Relaxed surfaces of Hg2CdSe3 (Cc)

Miller indices refer to the conventional cell with roughly a = 7.6 Å, b = 13.2 Å, c = 7.6 Å, beta = 109.5°. A slab's termination, or an adsorbate's site, needn't be the most stable one. Unless it was free, the lattice is the bulk crystal's, which may come from another functional.

A (010) slab with Hg2Se2 beyond the crystal's formula (Cd4Hg10Se14), relaxed in r2SCAN+rVV10:
28
Lattice="7.5067 0 0 2.5114 7.0817 0 0 0 27.4079" pbc="T T F"
Se 3.758 2.615 6.961
Se 8.798 6.236 7.024
Hg 4.026 0.158 7.814
Hg 1.564 3.77 7.756
Hg 4.934 3.472 9.126
Cd 9.946 7.035 9.248
Se 7.444 2.597 9.429
Se 4.916 6.12 9.488
Se 3.718 2.654 11.464
Se 8.736 6.157 11.484
Cd 8.717 3.509 11.577
Hg 3.734 0.015 11.652
Se 7.446 2.59 13.677
Hg 4.921 3.453 13.694
Se 4.948 6.13 13.73
Hg 9.93 6.994 13.714
Hg 8.743 3.556 15.756
Cd 6.22 7.05 15.831
Se 3.727 2.616 15.923
Se 8.727 6.195 15.944
Se 7.413 2.579 17.92
Se 4.946 6.138 17.979
Cd 4.937 3.494 18.159
Hg 9.943 7.013 18.282
Hg 1.529 3.699 19.594
Hg 4.062 0.229 19.652
Se 3.789 2.695 20.384
Se 8.767 6.156 20.447

A (010) slab with Hg6Se6 beyond the crystal's formula (Cd8Hg22Se30), relaxed in r2SCAN+rVV10:
60
Lattice="7.5067 0 0 -2.4839 14.1635 0 0 0 31.7509" pbc="T T F"
Se 0.392 12.977 7.107
Hg -1.78 13.026 8.22
Hg 3.504 0.78 8.468
Se 3.884 3.149 9.128
Se -1.285 9.656 9.144
Se 1.315 6.384 9.248
Se 3.621 13.103 9.515
Hg 1.476 3.917 9.99
Hg -0.987 7.187 10.088
Hg 4.045 10.458 10.186
Hg -0.05 10.96 11.048
Se 0.129 13.524 11.276
Cd 2.42 7.095 11.548
Se -0.051 2.561 11.564
Hg 4.851 3.264 11.563
Cd -2.452 14.02 11.572
Se 4.86 6.076 11.682
Se 2.26 9.732 11.831
Se -1.262 9.851 13.485
Hg 1.137 13.998 13.638
Cd 1.167 3.542 13.72
Se 1.138 6.182 13.712
Se 3.739 13.302 13.75
Se 3.646 2.577 13.765
Hg 6.146 7.234 13.753
Cd 3.767 10.663 13.883
Hg -0.105 10.529 15.75
Hg 7.487 0.014 15.942
Se -0.049 2.672 15.884
Hg 4.94 3.523 15.906
Se 4.914 6.191 15.853
Hg 2.347 6.969 15.942
Se 2.431 9.672 15.91
Se -0.027 13.222 15.867
Cd 6.232 7.095 17.928
Cd 3.702 0.007 17.982
Hg 1.177 3.715 17.997
Se -1.289 9.739 18.003
Se 3.68 13.178 18.019
Se 3.658 2.644 18.07
Hg 3.609 10.42 18.128
Se 1.23 6.327 18.254
Se 4.748 6.165 19.977
Se -0.135 2.534 20.052
Se -0.028 13.187 20.141
Cd 0.048 10.486 20.164
Hg 4.878 13.89 20.223
Cd 4.927 3.527 20.256
Se 2.621 9.975 20.499
Hg 2.428 7.409 20.701
Hg -0.967 6.923 21.604
Hg 3.961 0.352 21.75
Hg 1.512 3.633 21.67
Se -1.386 9.573 22.229
Se 3.798 2.807 22.536
Se 1.216 6.1 22.62
Se 3.889 13.778 22.645
Hg 3.517 11.408 23.306
Hg 0.717 9.492 23.528
Se 2.883 9.437 24.656

A (010) slab with Hg6Se4 beyond the crystal's formula (Cd8Hg22Se28), relaxed in r2SCAN+rVV10:
58
Lattice="7.5067 0 0 -2.4839 14.1635 0 0 0 31.7201" pbc="T T F"
Hg 7.03 2.272 7.975
Se 3.746 2.565 9.114
Se -1.22 9.636 9.112
Se 1.306 6.144 9.169
Se 3.84 13.243 9.182
Hg 1.444 3.631 9.828
Hg 4.059 0.107 9.934
Hg -0.944 7.174 9.942
Hg 4.086 10.761 9.928
Hg 4.95 3.386 11.278
Hg -0.05 10.48 11.291
Cd 2.45 6.93 11.395
Cd 4.977 14.062 11.415
Se 4.938 6.043 11.614
Se 2.456 9.586 11.588
Se -0.05 13.138 11.602
Se -0.054 2.529 11.688
Se 3.742 2.581 13.625
Se -1.265 9.661 13.619
Se 3.76 13.154 13.635
Se 1.248 6.1 13.652
Cd 3.731 10.506 13.733
Cd 1.255 3.463 13.8
Hg 6.25 7.016 13.778
Hg 1.269 14.103 13.77
Hg 4.96 3.388 15.843
Se 2.468 9.596 15.844
Se -0.031 2.51 15.876
Se 4.97 6.062 15.877
Hg 2.442 6.92 15.892
Hg -0.062 10.449 15.857
Se -0.018 13.129 15.851
Hg 4.968 13.994 15.856
Hg 3.766 10.569 17.92
Cd 1.272 14.08 17.928
Hg 1.249 3.45 17.979
Cd 6.235 6.959 17.992
Se 3.76 2.553 18.079
Se 1.236 6.102 18.111
Se -1.255 9.607 18.082
Se 3.763 13.204 18.092
Se -0.033 13.142 20.037
Se -0.059 2.485 20.141
Se 4.968 6.032 20.14
Se 2.445 9.577 20.084
Cd 4.958 3.375 20.337
Cd -0.028 10.51 20.3
Hg 2.462 6.923 20.43
Hg 4.968 13.987 20.449
Hg 1.571 3.623 21.805
Hg -0.908 7.212 21.799
Hg 4.062 10.701 21.758
Hg 3.95 0.075 21.902
Se -1.173 9.697 22.53
Se 3.82 2.586 22.566
Se 1.294 6.09 22.616
Se 3.762 13.155 22.606
Hg -0.468 12.878 23.743

A (010) slab with Hg4Se6 beyond the crystal's formula (Cd8Hg20Se30), relaxed in r2SCAN+rVV10:
58
Lattice="7.5067 0 0 -2.4839 14.1635 0 0 0 31.7509" pbc="T T F"
Se -1.763 13.405 7.874
Hg 2.339 0.828 8.912
Se 3.721 2.898 9.146
Se -1.061 9.725 9.089
Se 1.372 6.41 9.243
Se 3.995 13.253 9.463
Hg 1.382 4.022 10.057
Hg -0.971 7.327 10.054
Hg 4.276 10.683 10.093
Hg 0.123 10.798 11.165
Se 0.374 13.38 11.382
Hg 4.857 3.01 11.47
Cd 2.636 7.035 11.483
Se 0.013 2.477 11.609
Se 5.03 5.913 11.574
Se 2.549 9.677 11.709
Cd -2.173 13.938 11.701
Se -1.09 9.702 13.485
Hg -1.218 7.043 13.643
Cd 1.27 3.489 13.736
Se 1.327 6.124 13.658
Se 3.766 2.541 13.798
Cd 3.94 10.564 13.82
Se 3.902 13.208 13.779
Hg 1.307 14.003 13.764
Hg 0.109 10.379 15.719
Se 5.109 6.111 15.835
Se 0.1 2.596 15.918
Hg 2.534 6.829 15.911
Se 2.635 9.547 15.856
Se 0.135 13.091 15.922
Hg -2.307 14.107 15.943
Hg 5.09 3.447 15.953
Cd -1.11 7.019 17.933
Se -1.116 9.664 17.977
Hg 3.784 10.456 18.02
Se 3.81 13.16 18.024
Cd 1.32 14.114 18.039
Se 3.818 2.584 18.119
Hg 1.288 3.532 18.116
Se 1.389 6.182 18.201
Se 5.036 6.111 20.041
Cd 0.335 10.41 20.04
Se 0.018 2.359 20.163
Se 0.06 13.111 20.179
Cd 5.128 3.472 20.299
Se 2.869 9.818 20.397
Hg 4.907 13.619 20.354
Hg 2.595 7.225 20.525
Hg -0.748 7.153 21.645
Hg 1.519 3.766 21.691
Hg 3.933 0.464 21.754
Se -1.041 9.718 22.261
Se 3.857 2.865 22.536
Se 1.424 6.176 22.626
Se 3.757 13.486 22.669
Hg 2.344 11.427 22.858
Se 0.683 9.871 23.876

A (010) slab with Hg4Se8 beyond the crystal's formula (Cd8Hg20Se32), relaxed in r2SCAN+rVV10:
60
Lattice="7.5067 0 0 -2.4839 14.1635 0 0 0 31.7509" pbc="T T F"
Se 0.075 12.629 7.407
Se 0.664 10.566 8.197
Hg 3.788 0.151 8.958
Se 3.887 2.748 9.061
Se 1.574 6.216 9.059
Se 3.899 13.342 9.141
Se -1.227 9.835 9.529
Hg 1.62 3.75 9.924
Hg -0.563 7.331 9.878
Hg 3.012 11.323 10.227
Cd 2.735 7.021 11.29
Hg 4.98 3.243 11.351
Se 5.18 6.061 11.376
Se 0.135 13.251 11.424
Cd -2.4 14.042 11.372
Se 0.067 2.552 11.601
Se 2.316 9.587 11.875
Hg -0.361 10.748 11.945
Se 1.401 6.121 13.478
Hg -1.159 6.844 13.609
Se 3.868 13.197 13.62
Hg 1.314 14.079 13.607
Se 3.878 2.598 13.694
Cd 1.38 3.48 13.732
Cd 3.774 10.568 13.885
Se -1.293 9.542 14.011
Hg 2.518 7.083 15.676
Se 0.11 2.556 15.845
Se 5.017 6.111 15.769
Hg -2.408 14.035 15.806
Hg 5.099 3.457 15.921
Se 0.134 13.228 15.861
Se 2.558 9.691 16.042
Hg 0.055 10.591 16.112
Se 1.18 5.994 17.753
Cd 6.256 7.042 17.894
Hg 1.376 3.281 18.047
Cd 1.388 14.099 18.003
Se 3.9 13.252 18.074
Se 3.945 2.583 18.153
Se -1.178 9.657 18.252
Hg 3.799 10.591 18.254
Hg 2.121 7.203 19.814
Se 4.802 6.053 19.898
Se 0.095 13.154 20.143
Se 0.203 2.526 20.292
Cd 5.252 3.466 20.364
Se 2.615 9.691 20.402
Hg 5.029 13.886 20.426
Cd 0.086 10.488 20.483
Hg 5.494 7.766 21.574
Hg 4.141 0.199 21.803
Hg 1.951 3.795 21.819
Se 1.252 6.28 22.232
Se 4.102 2.681 22.609
Se -1.123 9.767 22.702
Se 3.909 13.36 22.699
Hg 3.797 10.762 22.845
Se 3.135 7.012 23.579
Se 2.551 9.07 24.385

A (010) slab with CdSe beyond the crystal's formula (Cd4Hg6Se10), relaxed in r2SCAN+rVV10:
20
Lattice="7.5067 0 0 2.5114 7.0817 0 0 0 23.0572" pbc="T T F"
Se 7.562 2.65 7.026
Se 4.995 6.19 6.975
Hg 5.317 3.722 7.729
Cd 0.254 0.179 7.754
Hg 6.092 6.981 9.218
Cd 8.666 3.473 9.267
Se 3.653 2.578 9.389
Se 8.641 6.118 9.394
Se 7.479 2.621 11.515
Hg 4.954 3.488 11.526
Se 4.982 6.162 11.543
Hg 9.963 7.029 11.531
Se 3.632 2.577 13.663
Se 8.662 6.118 13.669
Hg 8.589 3.44 13.839
Cd 6.169 7.014 13.79
Hg 0.308 0.182 15.328
Cd 5.263 3.72 15.303
Se 5.064 6.191 16.031
Se 7.493 2.649 16.082

A (010) slab with Hg4Se2 beyond the crystal's formula (Cd4Hg12Se14), relaxed in r2SCAN+rVV10:
30
Lattice="7.5067 0 0 2.5114 7.0817 0 0 0 31.7201" pbc="T T F"
Hg 4.399 5.898 8.001
Se 3.641 2.685 9.108
Se 8.657 6.326 9.17
Hg 3.798 0.168 9.884
Hg 1.446 3.852 9.873
Hg 4.789 3.592 11.275
Cd 7.304 0.036 11.398
Se 7.307 2.686 11.533
Se 4.785 6.217 11.73
Se 3.589 2.742 13.613
Se 8.614 6.239 13.64
Cd 8.582 3.586 13.684
Hg 3.636 0.116 13.879
Se 7.316 2.677 15.792
Hg 4.791 3.544 15.844
Hg 7.289 0.003 15.876
Se 4.818 6.218 15.928
Hg 8.645 3.657 17.841
Cd 3.573 0.046 18.036
Se 3.605 2.698 18.08
Se 8.598 6.283 18.107
Se 7.283 2.676 19.99
Se 4.809 6.227 20.187
Cd 4.806 3.577 20.322
Hg 7.287 0.051 20.446
Hg 3.944 0.311 21.847
Hg 8.807 3.709 21.836
Se 3.648 2.785 22.55
Se 8.65 6.226 22.612
Hg 6.896 2.357 23.719

A (010) slab with O added as an adsorbate (Cd4Hg8OSe12), relaxed in RPBE with the first 16 atoms held:
25
Lattice="7.7521 0 0 2.5904 7.3126 0 0 0 25.5901" pbc="T T F"
Se 7.782 2.756 5.775
Se 5.245 6.436 5.813
Hg 0.324 0.2 6.469
Hg 5.469 3.88 6.489
Hg 8.951 3.587 8.059
Cd 6.42 7.274 8.105
Se 3.831 2.697 8.245
Se 8.996 6.357 8.219
Hg 0.002 0 10.426
Se 7.743 2.745 10.436
Cd 5.169 3.651 10.428
Se 5.179 6.376 10.41
Se 3.891 2.739 12.655
Hg 1.298 3.647 12.682
Se 9.062 6.396 12.681
Hg 6.47 7.303 12.654
Se 7.656 2.667 14.835
Se 5.15 6.276 14.85
Cd 2.606 7.248 14.985
Hg 4.923 3.465 15.132
Hg 4.25 0.073 16.55
Cd 8.923 3.991 16.676
Se 9.24 6.469 17.301
Se 4.205 2.55 17.598
O 2.53 2.87 17.978

A (010) slab with O added as an adsorbate (Cd4Hg8OSe12), relaxed in RPBE with the first 16 atoms held:
25
Lattice="7.7521 0 0 2.5904 7.3126 0 0 0 25.5901" pbc="T T F"
Se 3.886 2.758 5.77
Se 9.128 6.401 5.815
Hg 4.221 0.201 6.453
Cd 1.57 3.848 6.489
Hg 5.056 3.608 8.042
Cd 10.299 7.266 8.092
Se 7.686 2.686 8.214
Se 5.127 6.366 8.216
Se 3.891 2.739 10.435
Hg 1.298 3.647 10.409
Se 9.062 6.396 10.409
Hg 6.47 7.303 10.436
Hg 0.002 0 12.664
Se 7.743 2.745 12.654
Cd 5.169 3.651 12.662
Se 5.179 6.376 12.68
Cd 3.966 0.055 14.833
Se 3.789 2.748 14.815
Se 9.033 6.296 14.844
Hg 8.852 3.514 15.064
Hg 0.124 0.089 16.839
Hg 5.296 3.722 16.813
O 6.139 7.067 17.015
Se 7.731 2.718 17.355
Se 4.9 6.182 17.892

A (010) slab with O added as an adsorbate (Cd4Hg8OSe12), relaxed in RPBE with the first 16 atoms held:
25
Lattice="7.7521 0 0 2.5904 7.3126 0 0 0 25.5901" pbc="T T F"
Se 3.886 2.758 5.77
Se 9.128 6.401 5.815
Hg 4.221 0.201 6.453
Cd 1.57 3.848 6.489
Hg 5.056 3.608 8.042
Cd 10.299 7.266 8.092
Se 7.686 2.686 8.214
Se 5.127 6.366 8.216
Se 3.891 2.739 10.435
Hg 1.298 3.647 10.409
Se 9.062 6.396 10.409
Hg 6.47 7.303 10.436
Hg 0.002 0 12.664
Se 7.743 2.745 12.654
Cd 5.169 3.651 12.662
Se 5.179 6.376 12.68
Se 3.707 2.627 14.731
Se 9.064 6.295 14.885
Cd 6.519 7.22 14.988
Hg 8.654 3.486 15.158
Hg 4.799 4.177 16.411
Hg 0.342 0.207 16.625
Se 5.354 6.467 17.315
Se 7.959 2.665 17.663
O 6.298 2.987 17.958

A (010) slab with CO added as an adsorbate (CCd4Hg8OSe12), relaxed in RPBE with the first 16 atoms held:
26
Lattice="7.7521 0 0 2.5904 7.3126 0 0 0 25.5901" pbc="T T F"
Se 7.782 2.756 5.775
Se 5.245 6.436 5.813
Hg 0.324 0.2 6.469
Hg 5.469 3.88 6.489
Hg 8.951 3.587 8.059
Cd 6.42 7.274 8.105
Se 3.831 2.697 8.245
Se 8.996 6.357 8.219
Hg 0.002 0 10.426
Se 7.743 2.745 10.436
Cd 5.169 3.651 10.428
Se 5.179 6.376 10.41
Se 3.891 2.739 12.655
Hg 1.298 3.647 12.682
Se 9.062 6.396 12.681
Hg 6.47 7.303 12.654
Se 7.689 2.688 14.877
Se 5.122 6.364 14.873
Hg 5.062 3.604 15.043
Cd 10.294 7.267 14.996
Hg 4.212 0.203 16.629
Cd 1.534 3.827 16.661
Se 3.888 2.76 17.318
Se 9.121 6.407 17.274
C 7.822 2.827 19.425
O 7.414 2.559 20.453

A (010) slab with CO added as an adsorbate (CCd4Hg8OSe12), relaxed in RPBE with the first 16 atoms held:
26
Lattice="7.7521 0 0 2.5904 7.3126 0 0 0 25.5901" pbc="T T F"
Se 3.886 2.758 5.77
Se 9.128 6.401 5.815
Hg 4.221 0.201 6.453
Cd 1.57 3.848 6.489
Hg 5.056 3.608 8.042
Cd 10.299 7.266 8.092
Se 7.686 2.686 8.214
Se 5.127 6.366 8.216
Se 3.891 2.739 10.435
Hg 1.298 3.647 10.409
Se 9.062 6.396 10.409
Hg 6.47 7.303 10.436
Hg 0.002 0 12.664
Se 7.743 2.745 12.654
Cd 5.169 3.651 12.662
Se 5.179 6.376 12.68
Se 3.834 2.697 14.847
Se 8.988 6.352 14.867
Hg 8.959 3.582 15.03
Cd 6.414 7.276 14.987
Hg 0.313 0.195 16.613
Hg 5.468 3.875 16.618
Se 7.784 2.751 17.314
Se 5.237 6.435 17.276
C 3.746 2.434 20.144
O 3.281 2.045 21.11
